Relaxed structures: Pnma SrIn2O4(100) on P63/mmc MoSe2(0001)

1 cell of SrIn2O4(100) on 4 of MoSe2(0001), with [010] along [11-20]; the film is strained by +1.1% and −0.4% in the plane and −0.1% along its normal. The learned potential PET-MAD placed the film on the substrate, for up to three pairs of terminations. DFT then relaxed up to 6 Å on each side of the interface, with the rest of the substrate held and the rest of the film rigid, and the same atoms of each slab alone.

The interface (16 In, 16 Mo, 32 O, 32 Se and 8 Sr atoms), relaxed in r2SCAN+rVV10:
104
Lattice="3.31 0 0 0 11.466 0 0 0 60.48" pbc="T T F"
Se 1.66 0.955 7.833
Se 0.005 3.822 7.833
Se 1.66 6.688 7.833
Se 0.005 9.555 7.833
Mo 0.003 1.91 9.487
Mo 1.658 4.777 9.487
Mo 0.003 7.643 9.487
Mo 1.658 10.51 9.487
Se 1.657 0.954 11.136
Se 0.002 3.82 11.136
Se 1.657 6.687 11.136
Se 0.002 9.553 11.136
Se 0 1.911 14.421
Se 1.655 4.777 14.421
Se 0 7.644 14.421
Se 1.655 10.51 14.421
Mo 1.655 0.956 16.08
Mo 0 3.822 16.08
Mo 1.655 6.688 16.08
Mo 0 9.555 16.08
Se 0 1.911 17.74
Se 1.655 4.777 17.74
Se 0 7.644 17.74
Se 1.655 10.51 17.74
Se 1.655 0.956 20.984
Se 0 3.822 20.984
Se 1.655 6.688 20.984
Se 0 9.555 20.984
Mo 0 1.911 22.643
Mo 1.655 4.777 22.643
Mo 0 7.644 22.643
Mo 1.655 10.51 22.643
Se 1.655 0.956 24.303
Se 0 3.822 24.303
Se 1.655 6.688 24.303
Se 0 9.555 24.303
Se 3.287 1.911 27.584
Se 1.631 4.799 27.582
Se 3.287 7.687 27.594
Se 1.632 10.53 27.615
Mo 3.286 3.815 29.228
Mo 1.632 6.73 29.242
Mo 1.631 0.979 29.259
Mo 3.287 9.583 29.276
Se 1.631 4.803 30.846
Se 3.286 1.917 30.923
Se 3.287 7.668 30.922
Se 1.632 10.544 30.942
Sr 3.276 4.196 33.57
O 1.62 2.417 33.802
O 1.619 5.906 34.391
O 3.274 10.922 34.929
In 3.274 1.536 35.008
In 3.273 7.266 35.07
O 1.618 8.42 35.577
O 3.274 3.617 35.963
In 1.619 10.493 36.216
O 1.619 1.204 36.501
In 1.619 4.793 36.612
O 3.273 6.244 36.942
O 3.273 9.838 37.724
Sr 3.273 1.972 38.219
Sr 1.618 7.872 38.165
O 1.617 4.084 38.626
O 1.619 0.516 39.435
O 3.273 6.868 39.836
In 3.273 10.523 39.834
In 3.272 4.734 39.938
O 1.618 9.251 40.409
O 3.273 2.758 40.843
In 1.619 7.274 41.315
In 1.618 1.487 41.419
O 1.617 5.142 41.418
O 3.272 0.028 41.818
O 3.273 7.898 42.66
Sr 1.617 9.987 43.028
Sr 3.272 4.255 43.137
O 1.619 2.165 43.505
O 1.617 5.763 44.347
In 3.272 7.221 44.746
O 3.273 10.876 44.748
In 3.274 1.544 44.849
O 1.619 8.493 45.324
O 3.272 3.52 45.755
In 1.618 10.47 46.228
O 1.619 1.137 46.329
In 1.618 4.792 46.333
O 3.274 6.25 46.731
O 3.273 9.833 47.542
Sr 3.273 2.144 48.008
Sr 1.62 7.705 47.961
O 1.617 4.112 48.425
O 1.619 0.511 49.245
In 3.274 10.53 49.556
O 3.276 6.962 49.669
In 3.276 4.773 49.938
O 1.619 9.372 50.22
O 3.273 2.679 50.567
In 1.619 1.543 51.125
O 1.619 5.194 51.197
In 1.621 7.266 51.179
O 3.275 0.206 51.873
O 3.276 8.201 52.356
Sr 1.623 9.913 52.612

The strained slab of Pnma SrIn2O4(100) alone (16 In, 32 O and 8 Sr atoms), relaxed in r2SCAN+rVV10:
56
Lattice="3.31 0 0 0 11.466 0 0 0 33.6" pbc="T T F"
Sr 3.268 4.201 7.272
O 1.613 2.48 7.522
O 1.613 5.944 8.024
In 3.268 1.559 8.717
O 3.268 10.947 8.679
In 3.268 7.287 8.773
O 1.613 8.432 9.303
O 3.268 3.653 9.654
In 1.613 10.517 9.947
O 1.613 1.24 10.219
In 1.613 4.804 10.326
O 3.268 6.255 10.638
O 3.268 9.85 11.448
Sr 3.268 1.984 11.936
Sr 1.613 7.885 11.88
O 1.612 4.1 12.337
O 1.614 0.528 13.152
O 3.268 6.88 13.554
In 3.268 10.535 13.551
In 3.267 4.746 13.655
O 1.613 9.262 14.127
O 3.268 2.77 14.56
In 1.613 7.286 15.033
In 1.613 1.498 15.136
O 1.612 5.154 15.135
O 3.267 0.04 15.536
O 3.268 7.909 16.377
Sr 1.612 9.999 16.745
Sr 3.267 4.267 16.854
O 1.614 2.176 17.222
O 1.612 5.774 18.064
In 3.267 7.233 18.463
O 3.268 10.887 18.465
In 3.269 1.555 18.566
O 1.613 8.505 19.041
O 3.267 3.532 19.472
In 1.613 10.482 19.945
O 1.614 1.148 20.046
In 1.613 4.804 20.05
O 3.269 6.262 20.448
O 3.268 9.845 21.259
Sr 3.268 2.156 21.725
Sr 1.615 7.716 21.678
O 1.612 4.123 22.142
O 1.613 0.523 22.962
In 3.269 10.542 23.273
O 3.271 6.974 23.386
In 3.271 4.784 23.655
O 1.614 9.383 23.937
O 3.268 2.69 24.285
In 1.613 1.555 24.842
O 1.614 5.206 24.914
In 1.616 7.277 24.896
O 3.27 0.218 25.59
O 3.271 8.213 26.073
Sr 1.618 9.924 26.33

The interface (16 In, 16 Mo, 32 O, 32 Se and 8 Sr atoms), relaxed in r2SCAN+rVV10:
104
Lattice="3.31 0 0 0 11.466 0 0 0 57.6" pbc="T T F"
Se 1.66 0.955 6.717
Se 0.005 3.822 6.717
Se 1.66 6.688 6.717
Se 0.005 9.555 6.717
Mo 0.003 1.91 8.371
Mo 1.658 4.777 8.371
Mo 0.003 7.643 8.371
Mo 1.658 10.51 8.371
Se 1.657 0.954 10.02
Se 0.002 3.82 10.02
Se 1.657 6.687 10.02
Se 0.002 9.553 10.02
Se 0 1.911 13.305
Se 1.655 4.777 13.305
Se 0 7.644 13.305
Se 1.655 10.51 13.305
Mo 1.655 0.956 14.964
Mo 0 3.822 14.964
Mo 1.655 6.688 14.964
Mo 0 9.555 14.964
Se 0 1.911 16.624
Se 1.655 4.777 16.624
Se 0 7.644 16.624
Se 1.655 10.51 16.624
Se 1.655 0.956 19.868
Se 0 3.822 19.868
Se 1.655 6.688 19.868
Se 0 9.555 19.868
Mo 0 1.911 21.527
Mo 1.655 4.777 21.527
Mo 0 7.644 21.527
Mo 1.655 10.51 21.527
Se 1.655 0.956 23.187
Se 0 3.822 23.187
Se 1.655 6.688 23.187
Se 0 9.555 23.187
Se 1.648 4.798 26.41
Se 3.303 7.654 26.439
Se 3.303 1.894 26.452
Se 1.648 10.517 26.462
Mo 1.648 0.961 28.126
Mo 3.303 3.836 28.058
Mo 1.648 6.697 28.098
Mo 3.303 9.547 28.105
Se 1.648 4.795 29.715
Se 3.303 1.948 29.769
Se 3.303 7.623 29.77
Se 1.648 10.501 29.767
O 3.291 5.266 32.267
Sr 1.635 3.655 32.611
Sr 3.29 9.299 32.757
O 1.635 11.15 33.084
O 1.635 7.751 33.719
In 3.29 6.202 34.126
O 3.29 2.548 34.171
In 3.29 0.427 34.332
O 1.635 4.956 34.862
O 3.29 9.908 35.264
In 1.635 2.968 35.705
O 1.635 0.853 35.816
In 1.635 8.632 35.789
O 3.29 7.179 36.118
O 3.29 3.592 37.037
Sr 1.635 5.679 37.376
Sr 3.29 11.404 37.51
O 1.634 9.314 37.867
O 1.636 1.445 38.709
In 3.291 2.904 39.107
O 3.29 6.559 39.11
In 3.289 8.693 39.212
O 1.635 4.176 39.683
O 3.291 10.669 40.116
In 1.636 6.153 40.589
In 1.635 0.474 40.693
O 1.635 8.285 40.692
O 3.289 1.933 41.092
O 3.29 5.529 41.934
Sr 1.635 3.44 42.302
Sr 3.289 9.172 42.411
O 1.636 11.262 42.779
O 1.634 7.664 43.62
O 3.291 2.552 44.022
In 3.29 6.206 44.02
In 3.292 0.417 44.123
O 1.636 4.934 44.597
O 3.29 9.907 45.029
In 1.635 2.957 45.502
O 1.636 0.824 45.603
In 1.635 8.635 45.606
O 3.29 7.173 45.958
O 3.291 3.626 46.838
Sr 1.636 5.657 47.07
Sr 3.29 11.393 47.305
O 1.635 9.298 47.721
O 1.635 1.55 48.435
O 3.29 6.559 48.803
In 3.29 2.921 48.98
In 3.29 8.765 49.202
O 1.635 4.252 49.465
O 3.288 10.764 49.84
In 1.635 6.161 50.106
In 1.635 0.58 50.401
O 1.635 8.123 50.523
O 3.291 1.822 50.854

The strained slab of Pnma SrIn2O4(100) alone (16 In, 32 O and 8 Sr atoms), relaxed in r2SCAN+rVV10:
56
Lattice="3.31 0 0 0 11.466 0 0 0 32" pbc="T T F"
O 3.289 5.334 6.724
Sr 1.634 3.781 6.966
Sr 3.289 9.242 7.239
O 1.634 11.088 7.45
O 1.634 7.745 8.185
O 3.289 2.542 8.514
In 3.289 6.193 8.594
In 3.289 0.422 8.704
O 1.634 4.947 9.302
O 3.289 9.907 9.675
In 1.634 2.955 10.076
O 1.634 0.843 10.185
In 1.634 8.627 10.231
O 3.288 7.173 10.568
O 3.289 3.553 11.433
Sr 1.633 5.648 11.804
Sr 3.289 11.412 11.91
O 1.633 9.306 12.28
O 1.635 1.437 13.122
In 3.289 2.896 13.521
O 3.288 6.551 13.523
In 3.287 8.685 13.625
O 1.633 4.168 14.096
O 3.289 10.661 14.53
In 1.634 6.145 15.002
In 1.634 0.467 15.106
O 1.633 8.277 15.105
O 3.288 1.925 15.505
O 3.288 5.521 16.347
Sr 1.633 3.432 16.715
Sr 3.288 9.164 16.824
O 1.635 11.255 17.192
O 1.633 7.656 18.034
O 3.289 2.544 18.435
In 3.288 6.198 18.433
In 3.29 0.409 18.536
O 1.634 4.926 19.011
O 3.288 9.899 19.442
In 1.633 2.949 19.915
O 1.635 0.816 20.016
In 1.633 8.627 20.02
O 3.289 7.165 20.372
O 3.289 3.619 21.252
Sr 1.635 5.649 21.483
Sr 3.288 11.385 21.718
O 1.633 9.29 22.134
O 1.634 1.542 22.848
O 3.289 6.551 23.216
In 3.289 2.913 23.393
In 3.289 8.758 23.615
O 1.633 4.244 23.878
O 3.287 10.757 24.253
In 1.634 6.153 24.52
In 1.634 0.573 24.814
O 1.634 8.115 24.936
O 3.29 1.815 25.268

The interface (16 In, 16 Mo, 32 O, 32 Se and 8 Sr atoms), relaxed in r2SCAN+rVV10:
104
Lattice="3.31 0 0 0 11.466 0 0 0 57.6" pbc="T T F"
Se 1.66 0.955 6.852
Se 0.005 3.822 6.852
Se 1.66 6.688 6.852
Se 0.005 9.555 6.852
Mo 0.003 1.91 8.507
Mo 1.658 4.777 8.507
Mo 0.003 7.643 8.507
Mo 1.658 10.51 8.507
Se 1.657 0.954 10.156
Se 0.002 3.82 10.156
Se 1.657 6.687 10.156
Se 0.002 9.553 10.156
Se 0 1.911 13.441
Se 1.655 4.777 13.441
Se 0 7.644 13.441
Se 1.655 10.51 13.441
Mo 1.655 0.956 15.1
Mo 0 3.822 15.1
Mo 1.655 6.688 15.1
Mo 0 9.555 15.1
Se 0 1.911 16.759
Se 1.655 4.777 16.759
Se 0 7.644 16.759
Se 1.655 10.51 16.759
Se 1.655 0.956 20.004
Se 0 3.822 20.004
Se 1.655 6.688 20.004
Se 0 9.555 20.004
Mo 0 1.911 21.663
Mo 1.655 4.777 21.663
Mo 0 7.644 21.663
Mo 1.655 10.51 21.663
Se 1.655 0.956 23.322
Se 0 3.822 23.322
Se 1.655 6.688 23.322
Se 0 9.555 23.322
Se 3.281 1.953 26.575
Se 1.627 4.816 26.598
Se 3.28 7.665 26.57
Se 1.625 10.56 26.573
Mo 1.626 1.016 28.245
Mo 3.282 3.84 28.238
Mo 1.625 6.744 28.249
Mo 3.279 9.572 28.211
Se 1.623 10.534 29.837
Se 3.281 1.949 29.922
Se 1.627 4.808 29.886
Se 3.279 7.694 29.911
O 3.216 0.533 32.249
O 1.562 6.902 32.574
In 1.56 10.727 32.732
In 1.564 4.886 32.878
O 3.215 9.475 33.263
O 1.56 2.968 33.567
In 3.216 7.476 33.9
In 3.215 1.674 34.104
O 3.217 5.262 34.19
O 1.56 0.281 34.644
O 1.56 8.029 35.355
Sr 3.213 10.118 35.782
Sr 1.559 4.402 35.962
O 3.214 2.373 36.222
O 3.213 5.907 37.087
In 1.558 7.37 37.46
O 1.558 11.025 37.462
In 1.559 1.693 37.563
O 3.213 8.642 38.037
O 1.558 3.669 38.468
In 3.213 10.619 38.942
O 3.214 1.286 39.043
In 3.213 4.941 39.046
O 1.559 6.399 39.444
O 1.558 9.996 40.285
Sr 3.213 7.907 40.654
Sr 1.559 2.172 40.762
O 3.212 4.263 41.129
O 3.214 0.665 41.971
O 1.558 7.018 42.373
In 1.558 10.672 42.37
In 1.557 4.883 42.475
O 3.212 9.4 42.946
O 1.558 2.907 43.379
In 3.213 7.424 43.852
In 3.213 1.636 43.956
O 3.212 5.291 43.954
O 1.557 0.177 44.355
O 1.558 8.047 45.196
Sr 3.212 10.136 45.565
Sr 1.557 4.404 45.673
O 3.215 2.294 46.034
O 3.212 5.922 46.911
In 1.558 7.372 47.254
O 1.559 11.055 47.284
In 1.561 1.703 47.397
O 3.214 8.653 47.791
O 1.557 3.699 48.16
In 3.213 10.635 48.77
In 3.212 4.936 48.882
O 3.214 1.288 48.96
O 1.559 6.494 49.289
O 1.559 9.828 50.013
Sr 3.217 7.998 50.254
Sr 1.558 2.519 50.533
O 3.212 4.065 50.742

The strained slab of Pnma SrIn2O4(100) alone (16 In, 32 O and 8 Sr atoms), relaxed in r2SCAN+rVV10:
56
Lattice="3.31 0 0 0 11.466 0 0 0 32" pbc="T T F"
O 3.206 0.557 6.745
O 1.552 6.863 7.068
In 1.551 10.781 7.194
In 1.552 4.904 7.499
O 3.206 9.497 7.745
O 1.551 2.988 8.116
In 3.207 7.506 8.389
In 3.206 1.663 8.611
O 3.206 5.3 8.788
O 1.551 0.287 9.155
O 1.551 8.042 9.863
Sr 3.206 10.128 10.284
Sr 1.551 4.399 10.525
O 3.207 2.371 10.748
O 3.206 5.914 11.629
In 1.551 7.374 11.985
O 1.552 11.028 11.987
In 1.552 1.696 12.088
O 3.207 8.646 12.562
O 1.551 3.672 12.994
In 3.206 10.623 13.467
O 3.207 1.289 13.568
In 3.206 4.944 13.571
O 1.552 6.403 13.97
O 1.551 9.999 14.811
Sr 3.207 7.91 15.18
Sr 1.552 2.176 15.287
O 3.205 4.266 15.655
O 3.207 0.668 16.497
O 1.551 7.021 16.898
In 1.552 10.676 16.895
In 1.55 4.887 17
O 3.206 9.403 17.471
O 1.552 2.91 17.904
In 3.207 7.427 18.377
In 3.206 1.639 18.481
O 3.205 5.294 18.48
O 1.55 0.18 18.88
O 1.551 8.05 19.721
Sr 3.205 10.14 20.09
Sr 1.55 4.408 20.199
O 3.208 2.297 20.56
O 3.205 5.926 21.436
In 1.551 7.375 21.779
O 1.552 11.058 21.809
In 1.554 1.707 21.923
O 3.207 8.657 22.316
O 1.55 3.702 22.685
In 3.206 10.639 23.295
In 3.205 4.939 23.407
O 3.207 1.291 23.485
O 1.552 6.497 23.814
O 1.552 9.831 24.538
Sr 3.21 8.002 24.78
Sr 1.551 2.522 25.058
O 3.206 4.069 25.267
